Relaxed point defects in AlGaS3 (Cc)

Each is one defect in a periodic cell, named by the atoms that it adds and removes. Nearby atoms may have rearranged, and its site needn't be the most stable one. Unless it was free, the lattice is the bulk crystal's, which may come from another functional.

P in place of one S atom (Al10Ga10PS29, charge +1), relaxed in r2SCAN:
50
Lattice="-7.5656 0 -6.0621 5.6254 -9.6736 0.0184 -9.3107 -3.2245 6.007" pbc="T T T"
Al -1.968 -9.054 -3.807
Al -7.503 -5.862 -3.82
Ga -9.31 -2.804 -3.773
Ga -3.741 -5.988 -3.693
S -3.807 -3.736 -3.06
S -5.7 -0.433 -3.097
S -3.745 -10.256 -3.015
S -5.699 -7.029 -3.044
S -1.958 -7.045 -2.956
S -7.533 -3.844 -3
S -7.559 -10.754 -2.323
Al -9.407 -7.066 -0.752
Al -3.716 -3.834 -0.772
Ga -11.201 -3.626 -0.848
Al -3.661 -10.333 -0.708
Ga 0.134 -10.065 -0.74
Al 1.868 -7.004 -0.745
Ga -5.548 -6.885 -0.73
Ga 0.045 -3.628 -0.71
Ga -11.3 -10.098 -0.644
P -13.279 -2.461 -0.502
S -11.35 -12.349 -0.101
S -7.547 -5.957 -0.051
S -11.261 -5.879 -0.125
S -15.034 -5.787 -0.058
S -9.456 -9.105 0.049
S -5.488 -9.117 -0.01
S -13.22 -9.038 -0.008
S -3.745 -5.871 0.012
S 0.007 -5.874 -0.048
S -9.361 -2.717 -0.049
S -5.513 -2.625 -0.003
S -1.909 -2.635 -0.028
S 1.902 -9.045 0.052
S -1.815 -9.281 0.231
Ga -7.535 -12.152 2.1
Al -11.321 -5.758 2.159
Al -5.543 -8.976 2.267
Ga -7.471 -6.077 2.253
Al -5.525 -2.887 2.268
Ga -1.788 -9.402 2.594
S -11.39 -3.637 2.74
S -7.545 -3.811 2.774
S -3.65 -3.967 2.909
S -7.466 -10.03 2.959
S -1.72 -7.15 3.021
S -9.494 -6.911 2.969
S -3.823 -10.278 3.089
S -5.625 -6.956 3.067
Al -7.605 -3.818 5.066

P in place of one S atom (Al10Ga10PS29, atomic moments summing to 0.5 μB), loosely relaxed in r2SCAN:
50
Lattice="-7.5656 0 -6.0621 5.6254 -9.6736 0.0184 -9.3107 -3.2245 6.007" pbc="T T T"
Al -1.931 -9.062 -3.803
Al -7.532 -5.841 -3.808
Ga -9.356 -2.798 -3.768
Ga -3.738 -6.013 -3.716
S -3.761 -10.232 -3.068
S -3.767 -3.768 -3.087
S -5.715 -7.005 -3.038
S -1.949 -7.046 -2.965
S -7.553 -3.811 -3.016
S -5.718 -0.508 -3.047
Al -3.715 -10.306 -0.767
Al -9.388 -7.076 -0.791
Al -3.737 -3.84 -0.797
Ga -11.168 -3.611 -0.792
Ga -11.24 -10.101 -0.717
Ga 0.069 -10.092 -0.721
Al 1.874 -7.048 -0.729
Ga -5.568 -6.896 -0.719
Ga 0.045 -3.638 -0.708
S -11.315 -12.342 -0.098
S -11.208 -5.874 -0.09
P -13.201 -2.708 -0.108
S -5.573 -2.667 -0.085
S -1.901 -9.151 0.032
S -13.194 -9.093 -0.03
S -9.429 -9.101 0.042
S -5.564 -9.141 -0.041
S -7.552 -5.94 -0.046
S -3.764 -5.869 0.014
S 0.029 -5.876 -0.04
S -15.03 -5.816 -0.048
S -9.32 -2.675 -0.041
S -1.926 -2.662 -0.025
S 1.831 -9.069 0.105
Al -11.238 -5.803 2.199
Al -5.581 -2.684 2.204
Ga -7.443 -12.359 2.253
Al -5.585 -9.033 2.255
Ga -7.442 -6.041 2.276
Ga -1.773 -9.293 2.352
S -7.494 -3.786 2.841
S -3.747 -3.826 2.942
S -7.446 -10.152 2.994
S -3.782 -10.218 3.019
S -9.427 -6.985 2.973
S -5.616 -7.001 3.041
S -1.793 -7.045 2.976
S -11.307 -3.78 3.018
S -0.029 -10.388 3.207
Al -7.548 -3.809 5.135

P in place of one S atom (Al10Ga10PS29, charge +2, atomic moments summing to 0.6 μB), relaxed in r2SCAN:
50
Lattice="-7.5656 0 -6.0621 5.6254 -9.6736 0.0184 -9.3107 -3.2245 6.007" pbc="T T T"
Al -1.951 -9.035 -3.786
Al -7.514 -5.851 -3.78
Ga -9.35 -2.759 -3.795
Ga -3.742 -5.964 -3.691
S -3.815 -3.704 -3.057
S -5.672 -0.424 -3.105
S -3.738 -10.236 -2.984
S -5.7 -7.009 -3.03
S -7.579 -3.797 -2.95
S -1.96 -7.02 -2.935
S -7.545 -10.754 -2.327
Ga -11.26 -3.695 -0.89
Al -3.719 -3.844 -0.769
Al -3.649 -10.33 -0.686
Ga 0.158 -10.079 -0.741
Al -9.404 -7.1 -0.742
Al 1.868 -7.008 -0.722
Ga -5.547 -6.913 -0.717
Ga 0.036 -3.648 -0.716
Ga -11.299 -10.111 -0.624
P -13.281 -2.454 -0.514
S -11.358 -12.36 -0.075
S -11.278 -5.925 -0.142
S -15.031 -5.812 -0.065
S -9.353 -2.805 -0.126
S -5.483 -9.15 0.024
S 1.942 -9.069 0.023
S -13.217 -9.037 -0.001
S -7.547 -5.98 -0.049
S -3.732 -5.894 0.018
S 0.004 -5.876 -0.009
S -5.524 -2.641 -0.016
S -1.911 -2.633 -0.041
S -9.447 -9.134 0.069
S -1.798 -9.309 0.245
Ga -7.544 -12.097 2.082
Al -11.318 -5.757 2.139
Al -5.536 -8.961 2.303
Ga -7.485 -6.059 2.257
Al -5.545 -2.881 2.255
Ga -1.777 -9.398 2.607
S -11.313 -3.568 2.57
S -7.565 -3.798 2.782
S -3.663 -3.974 2.871
S -7.471 -9.995 2.981
S -1.73 -7.143 3.03
S -9.501 -6.912 2.966
S -5.605 -6.908 3.043
S -3.815 -10.269 3.104
Al -7.617 -3.819 5.077
